Relaxed point defects in Au3SnP7 (P21/m)

Each is one defect in a periodic cell, named by the atoms that it adds and removes. Nearby atoms may have rearranged, and its site needn't be the most stable one. Unless it was free, the lattice is the bulk crystal's, which may come from another functional.

P in place of one Au atom (Au17P43Sn6, charge -1, atomic moments summing to 0.6 μB), loosely relaxed in r2SCAN:
66
Lattice="8.4033 0 -6.1001 0 11.0597 0 10.5886 0 6.1173" pbc="T T T"
P 6.991 6.426 -5.074
P 7.058 10.22 -5.098
P 9.799 1.021 -4.867
P 9.714 4.461 -4.868
P 7.729 2.903 -4.406
P 6.168 8.329 -4.359
P 9.043 6.463 -4.307
P 9.108 10.1 -4.333
Au 2.667 6.609 -1.876
Au 8.963 6.626 -1.891
Au 15.299 6.625 -1.882
Au 6.542 8.286 -1.93
Au 12.891 8.292 -1.908
Au 2.664 9.948 -1.9
Au 8.993 9.959 -1.899
Au 15.327 9.971 -1.885
P 5.684 0.989 -1.77
P 11.995 0.977 -1.75
P 14.876 2.775 -1.773
P 5.673 4.551 -1.78
P 11.986 4.563 -1.754
P 8.686 2.762 -1.743
P 4.981 6.527 -1.166
P 11.28 6.556 -1.168
P 11.31 10.042 -1.188
P 4.981 10.053 -1.174
P 1.416 0.857 -0.959
P 7.745 0.894 -1.028
P 14.041 0.874 -0.995
P 1.381 4.626 -0.966
P 7.742 4.615 -1.03
P 14.043 4.66 -1.013
Sn 17.143 2.77 -0.422
Sn 4.462 2.782 -0.241
Sn 10.79 2.768 -0.173
Sn 1.88 8.257 0.246
Sn 8.196 8.281 0.257
Sn 14.545 8.293 0.285
P 4.937 6.396 1.026
P 11.274 6.437 1.035
P 4.959 10.178 1.032
P 11.288 10.17 1.007
P 7.721 0.998 1.189
P 14.031 1.014 1.213
P 7.73 4.501 1.183
P 14.028 4.524 1.202
P 6.993 6.478 1.795
P 13.322 6.496 1.816
P 4.076 8.283 1.754
P 10.393 8.295 1.764
P 7.011 10.08 1.784
P 13.333 10.091 1.793
Au 10.027 1.008 1.926
Au 16.349 1.021 1.913
Au 3.716 1.102 1.907
Au 6.141 2.76 1.931
Au 3.675 4.433 1.913
Au 10.026 4.522 1.923
Au 16.338 4.461 1.862
Au 12.462 2.773 1.972
Au 10.817 8.283 4.186
P 9.976 0.917 4.313
P 9.952 4.622 4.307
P 12.825 2.755 4.396
P 9.207 6.569 4.947
P 9.244 10.035 4.927

P in place of one Sn atom (Au18P43Sn5, charge -1), relaxed in r2SCAN:
66
Lattice="8.4033 0 -6.1001 0 11.0597 0 10.5886 0 6.1173" pbc="T T T"
P 7.01 6.405 -5.071
P 7.029 10.185 -5.081
P 9.771 1.022 -4.923
P 9.775 4.497 -4.943
P 9.066 6.484 -4.319
P 6.143 8.286 -4.347
P 9.088 10.092 -4.33
Au 8.178 2.757 -4.184
Au 2.644 6.632 -1.901
Au 8.968 6.611 -1.894
Au 15.315 6.63 -1.886
Au 6.54 8.292 -1.914
Au 12.841 8.291 -1.897
Au 2.659 9.963 -1.904
Au 8.986 9.99 -1.897
Au 15.321 9.968 -1.892
P 5.661 0.971 -1.762
P 8.616 2.768 -1.784
P 5.652 4.575 -1.785
P 11.992 1.061 -1.694
P 14.923 2.77 -1.732
P 11.97 4.464 -1.7
P 4.967 10.049 -1.171
P 11.299 10.106 -1.17
P 7.719 4.615 -1.055
P 4.941 6.546 -1.144
P 11.272 6.487 -1.145
P 7.72 0.913 -1.031
P 14.041 0.873 -1
P 14.033 4.643 -1.015
Sn 4.47 2.78 -0.245
P 10.868 2.761 -0.158
Sn 17.121 2.787 -0.245
Sn 1.88 8.283 0.255
Sn 8.214 8.287 0.254
Sn 14.522 8.276 0.27
P 4.946 10.186 1.033
P 11.271 10.207 1.022
P 4.947 6.393 1.061
P 11.253 6.388 1.057
P 7.713 1.02 1.177
P 14.058 1.007 1.201
P 7.727 4.484 1.151
P 14.043 4.499 1.184
P 10.412 8.298 1.749
Au 10.035 1.161 1.848
Au 12.375 2.755 1.795
P 7.016 6.472 1.786
P 13.309 6.479 1.8
P 4.083 8.283 1.769
P 7.012 10.092 1.774
P 13.33 10.093 1.784
Au 3.669 1.112 1.948
Au 16.354 1.086 1.923
Au 6.134 2.764 1.938
Au 10.035 4.328 1.858
Au 16.336 4.435 1.906
Au 3.666 4.43 1.952
Au 10.802 8.301 4.182
P 9.917 0.974 4.323
P 12.867 2.768 4.321
P 9.925 4.577 4.316
P 9.223 6.549 4.946
P 9.224 10.051 4.933
P 11.973 0.878 5.081
P 11.976 4.647 5.055

P in place of one Sn atom (Au18P43Sn5, charge -3), loosely relaxed in r2SCAN:
66
Lattice="8.4033 0 -6.1001 0 11.0597 0 10.5886 0 6.1173" pbc="T T T"
P 7.023 6.414 -5.081
P 7.047 10.178 -5.079
P 9.801 1.01 -4.906
P 9.781 4.489 -4.941
P 6.15 8.287 -4.354
P 9.075 6.476 -4.32
P 9.105 10.079 -4.328
Au 5.77 1.086 -4.189
Au 8.197 2.75 -4.153
Au 2.656 6.593 -1.908
Au 8.992 6.575 -1.887
Au 15.321 6.625 -1.9
Au 6.561 8.302 -1.922
Au 12.85 8.252 -1.944
Au 2.672 9.984 -1.925
Au 9.008 9.982 -1.893
Au 15.338 9.964 -1.915
P 5.695 0.967 -1.765
P 5.674 4.567 -1.777
P 11.992 1.036 -1.74
P 14.917 2.727 -1.723
P 8.68 2.778 -1.728
P 11.964 4.451 -1.651
P 4.981 10.052 -1.186
P 11.335 10.087 -1.204
P 4.962 6.536 -1.149
P 11.308 6.489 -1.147
P 14.037 0.825 -1.032
P 7.76 0.917 -1.028
P 7.718 4.614 -1.027
P 14.044 4.62 -1.023
Sn 4.472 2.764 -0.228
Sn 17.115 2.797 -0.229
P 10.773 2.92 0.066
Sn 1.895 8.281 0.23
Sn 8.238 8.273 0.245
Sn 14.531 8.25 0.22
P 4.959 10.175 1.008
P 11.299 10.23 0.998
P 4.926 6.402 1.054
P 11.259 6.412 1.055
P 7.74 1.013 1.178
P 14.068 0.985 1.172
P 7.634 4.519 1.176
P 14.042 4.493 1.182
P 4.065 8.311 1.741
P 10.453 8.332 1.738
Au 9.952 4.448 1.85
P 6.966 6.489 1.786
P 13.316 6.472 1.787
P 7.031 10.086 1.76
P 13.35 10.101 1.76
Au 3.72 1.059 1.928
Au 10.044 1.208 1.888
Au 12.414 2.795 1.898
Au 16.344 4.449 1.917
Au 6.128 2.747 1.955
Au 3.66 4.45 1.996
Au 10.814 8.313 4.164
P 9.927 0.978 4.343
P 12.862 2.76 4.346
P 9.925 4.592 4.292
P 9.241 6.549 4.93
P 9.237 10.054 4.94
P 11.979 0.889 5.098
P 11.978 4.63 5.061

P in place of one Sn atom (Au18P43Sn5, charge -2, atomic moments summing to 0.6 μB), loosely relaxed in r2SCAN:
66
Lattice="8.4033 0 -6.1001 0 11.0597 0 10.5886 0 6.1173" pbc="T T T"
P 7.021 6.41 -5.074
P 7.041 10.182 -5.079
P 9.792 1.016 -4.911
P 9.783 4.493 -4.94
P 6.149 8.287 -4.351
P 9.076 6.481 -4.319
P 9.1 10.087 -4.327
Au 8.189 2.753 -4.169
Au 2.654 6.618 -1.905
Au 8.982 6.596 -1.89
Au 15.325 6.628 -1.891
Au 6.554 8.297 -1.918
Au 12.852 8.273 -1.919
Au 2.669 9.975 -1.914
Au 9.002 9.987 -1.894
Au 15.333 9.973 -1.9
P 5.682 0.97 -1.765
P 8.654 2.773 -1.754
P 5.668 4.569 -1.78
P 11.988 1.048 -1.722
P 14.918 2.75 -1.725
P 11.968 4.462 -1.676
P 4.979 10.05 -1.18
P 11.323 10.096 -1.191
P 4.956 6.54 -1.145
P 11.294 6.491 -1.149
P 7.743 0.915 -1.029
P 14.033 0.851 -1.018
P 7.724 4.615 -1.039
P 14.039 4.635 -1.021
Sn 4.474 2.771 -0.233
Sn 17.12 2.79 -0.238
P 10.802 2.849 -0.017
Sn 1.892 8.283 0.245
Sn 8.231 8.282 0.249
Sn 14.532 8.265 0.244
P 4.959 10.178 1.019
P 11.287 10.217 1.007
P 4.944 6.398 1.059
P 11.262 6.403 1.054
P 7.729 1.015 1.179
P 14.06 0.999 1.187
P 7.69 4.505 1.168
P 14.046 4.499 1.182
P 10.435 8.315 1.744
P 6.999 6.482 1.789
P 13.317 6.478 1.793
P 4.081 8.295 1.756
P 7.026 10.088 1.77
P 13.341 10.098 1.772
Au 3.704 1.078 1.935
Au 16.356 1.084 1.924
Au 10.041 1.19 1.87
Au 6.14 2.759 1.947
Au 12.399 2.778 1.855
Au 10.009 4.375 1.861
Au 16.343 4.442 1.911
Au 3.668 4.444 1.974
Au 10.814 8.307 4.174
P 9.927 0.975 4.333
P 12.872 2.763 4.338
P 9.931 4.585 4.31
P 9.238 6.549 4.941
P 9.235 10.053 4.937
P 11.981 0.885 5.093
P 11.984 4.639 5.061
